Relaxed surfaces of ReAl6 (Cmcm)

Miller indices refer to the conventional cell with roughly a = 7.6 Å, b = 6.6 Å, c = 9.0 Å. A slab's termination, or an adsorbate's site, needn't be the most stable one. Unless it was free, the lattice is the bulk crystal's, which may come from another functional.

A (111) slab (24 Al and 4 Re atoms), relaxed in RPBE:
28
Lattice="5.083 0 0 0.7188 10.4082 0 0 0 22.1035" pbc="T T F"
Al 4.263 7.562 7.363
Al 2.742 10.162 7.422
Al 2.57 3.063 7.71
Al 0.419 5.017 7.836
Al 0.242 1.891 7.984
Re 5.271 9.812 8.023
Al 2.928 5.623 8.664
Al 1.62 7.805 8.657
Al 3.416 1.082 9.643
Re 4.178 3.661 9.667
Al 4.18 8.605 10.103
Al 1.617 10.152 10.073
Al 1.598 3.237 10.397
Al 0.435 5.881 10.486
Al 3.211 5.205 11.617
Al 2.047 7.848 11.706
Al 2.028 0.933 12.03
Al 4.548 2.481 12.001
Re 4.55 7.425 12.436
Al 5.313 10.004 12.461
Al 2.025 3.28 13.447
Al 0.717 5.462 13.44
Re 3.457 1.274 14.081
Al 3.404 9.195 14.12
Al 3.227 6.068 14.268
Al 1.075 8.023 14.394
Al 0.904 0.924 14.681
Al 4.465 3.524 14.74

A (111) slab with Cl added as an adsorbate (48 Al, 1 Cl and 8 Re atoms), relaxed in RPBE with the first 28 atoms held:
57
Lattice="10.166 0 0 0.7188 10.4082 0 0 0 22.1035" pbc="T T F"
Al 4.263 7.562 6.113
Al 9.346 7.562 6.113
Al 2.742 10.162 6.172
Al 7.825 10.162 6.172
Al 2.57 3.063 6.46
Al 7.653 3.063 6.46
Al 0.419 5.017 6.586
Al 5.502 5.017 6.586
Al 0.242 1.891 6.734
Al 5.325 1.891 6.734
Re 5.271 9.812 6.773
Re 10.354 9.812 6.773
Al 2.928 5.623 7.414
Al 8.011 5.623 7.414
Al 1.62 7.805 7.407
Al 6.703 7.805 7.407
Al 3.416 1.082 8.393
Al 8.499 1.082 8.393
Re 4.178 3.661 8.417
Re 9.261 3.661 8.417
Al 1.617 10.152 8.823
Al 6.7 10.152 8.823
Al 4.18 8.605 8.853
Al 9.263 8.605 8.853
Al 1.598 3.237 9.147
Al 6.681 3.237 9.147
Al 0.435 5.881 9.236
Al 5.518 5.881 9.236
Al 3.21 5.197 10.408
Al 8.293 5.203 10.373
Al 7.139 7.848 10.446
Al 2.04 7.837 10.45
Al 4.547 2.409 10.71
Al 2.03 0.907 10.778
Al 7.117 0.966 10.788
Al 9.636 2.48 10.753
Re 4.553 7.415 11.2
Re 9.629 7.425 11.175
Al 5.349 9.965 11.226
Al 10.385 10.008 11.187
Al 5.869 5.425 12.01
Al 2.029 3.252 12.178
Al 0.759 5.487 12.22
Al 7.187 3.3 12.323
Re 3.48 1.251 12.807
Re 8.567 1.257 12.837
Al 3.411 9.198 12.876
Al 8.484 9.187 12.86
Al 8.338 6.027 13.025
Al 3.148 6.325 13.062
Al 6.206 7.927 13.143
Al 1.007 8.084 13.154
Al 6.01 0.871 13.434
Al 0.933 0.91 13.45
Al 4.612 3.391 13.47
Al 9.631 3.5 13.511
Cl 3.956 5.183 14.988

A (111) slab with Cl added as an adsorbate (48 Al, 1 Cl and 8 Re atoms), relaxed in RPBE with the first 28 atoms held:
57
Lattice="10.166 0 0 0.7188 10.4082 0 0 0 22.1035" pbc="T T F"
Al 4.263 7.562 6.113
Al 9.346 7.562 6.113
Al 2.742 10.162 6.172
Al 7.825 10.162 6.172
Al 2.57 3.063 6.46
Al 7.653 3.063 6.46
Al 0.419 5.017 6.586
Al 5.502 5.017 6.586
Al 0.242 1.891 6.734
Al 5.325 1.891 6.734
Re 5.271 9.812 6.773
Re 10.354 9.812 6.773
Al 2.928 5.623 7.414
Al 8.011 5.623 7.414
Al 1.62 7.805 7.407
Al 6.703 7.805 7.407
Al 3.416 1.082 8.393
Al 8.499 1.082 8.393
Re 4.178 3.661 8.417
Re 9.261 3.661 8.417
Al 1.617 10.152 8.823
Al 6.7 10.152 8.823
Al 4.18 8.605 8.853
Al 9.263 8.605 8.853
Al 1.598 3.237 9.147
Al 6.681 3.237 9.147
Al 0.435 5.881 9.236
Al 5.518 5.881 9.236
Al 8.27 5.223 10.341
Al 3.201 5.203 10.359
Al 2.04 7.837 10.456
Al 7.126 7.852 10.453
Al 2.028 0.946 10.78
Al 7.096 1.005 10.787
Al 4.557 2.494 10.761
Al 9.62 2.513 10.774
Re 4.543 7.421 11.188
Re 9.626 7.418 11.184
Al 5.323 10.005 11.211
Al 10.388 10.01 11.194
Al 2.016 3.273 12.223
Al 5.774 5.432 12.154
Al 0.635 5.423 12.263
Al 7.236 3.359 12.352
Re 3.466 1.27 12.826
Re 8.566 1.283 12.827
Al 3.416 9.189 12.868
Al 8.484 9.205 12.85
Al 3.195 6.068 13.01
Al 8.281 6.061 12.998
Al 1.075 8.021 13.133
Al 6.163 8.004 13.137
Al 0.913 0.881 13.431
Al 6.003 0.945 13.419
Al 4.463 3.517 13.509
Al 9.605 3.462 13.865
Cl 10.134 3.853 15.94

A (111) slab with OH added as an adsorbate (48 Al, 1 H, 1 O and 8 Re atoms), relaxed in RPBE with the first 28 atoms held:
58
Lattice="10.166 0 0 0.7188 10.4082 0 0 0 22.1035" pbc="T T F"
Al 4.263 7.562 6.113
Al 9.346 7.562 6.113
Al 2.742 10.162 6.172
Al 7.825 10.162 6.172
Al 2.57 3.063 6.46
Al 7.653 3.063 6.46
Al 0.419 5.017 6.586
Al 5.502 5.017 6.586
Al 0.242 1.891 6.734
Al 5.325 1.891 6.734
Re 5.271 9.812 6.773
Re 10.354 9.812 6.773
Al 2.928 5.623 7.414
Al 8.011 5.623 7.414
Al 1.62 7.805 7.407
Al 6.703 7.805 7.407
Al 3.416 1.082 8.393
Al 8.499 1.082 8.393
Re 4.178 3.661 8.417
Re 9.261 3.661 8.417
Al 1.617 10.152 8.823
Al 6.7 10.152 8.823
Al 4.18 8.605 8.853
Al 9.263 8.605 8.853
Al 1.598 3.237 9.147
Al 6.681 3.237 9.147
Al 0.435 5.881 9.236
Al 5.518 5.881 9.236
Al 3.209 5.193 10.401
Al 8.303 5.199 10.378
Al 7.142 7.852 10.449
Al 2.044 7.835 10.452
Al 4.548 2.42 10.717
Al 9.628 2.474 10.749
Al 2.047 0.877 10.778
Al 7.116 0.968 10.792
Re 4.553 7.406 11.211
Re 9.638 7.427 11.175
Al 5.361 9.963 11.241
Al 10.391 10.004 11.201
Al 5.921 5.431 11.961
Al 1.995 3.22 12.12
Al 0.768 5.48 12.209
Al 7.169 3.297 12.361
Re 3.483 1.264 12.814
Re 8.567 1.26 12.841
Al 3.421 9.195 12.887
Al 8.484 9.191 12.856
Al 8.356 6.037 13.033
Al 3.185 6.251 13.061
Al 6.217 7.914 13.148
Al 1.039 8.038 13.159
Al 6.007 0.893 13.442
Al 0.936 0.912 13.453
Al 4.562 3.455 13.457
Al 9.631 3.503 13.508
O 3.864 5.024 14.378
H 3.194 4.784 15.045
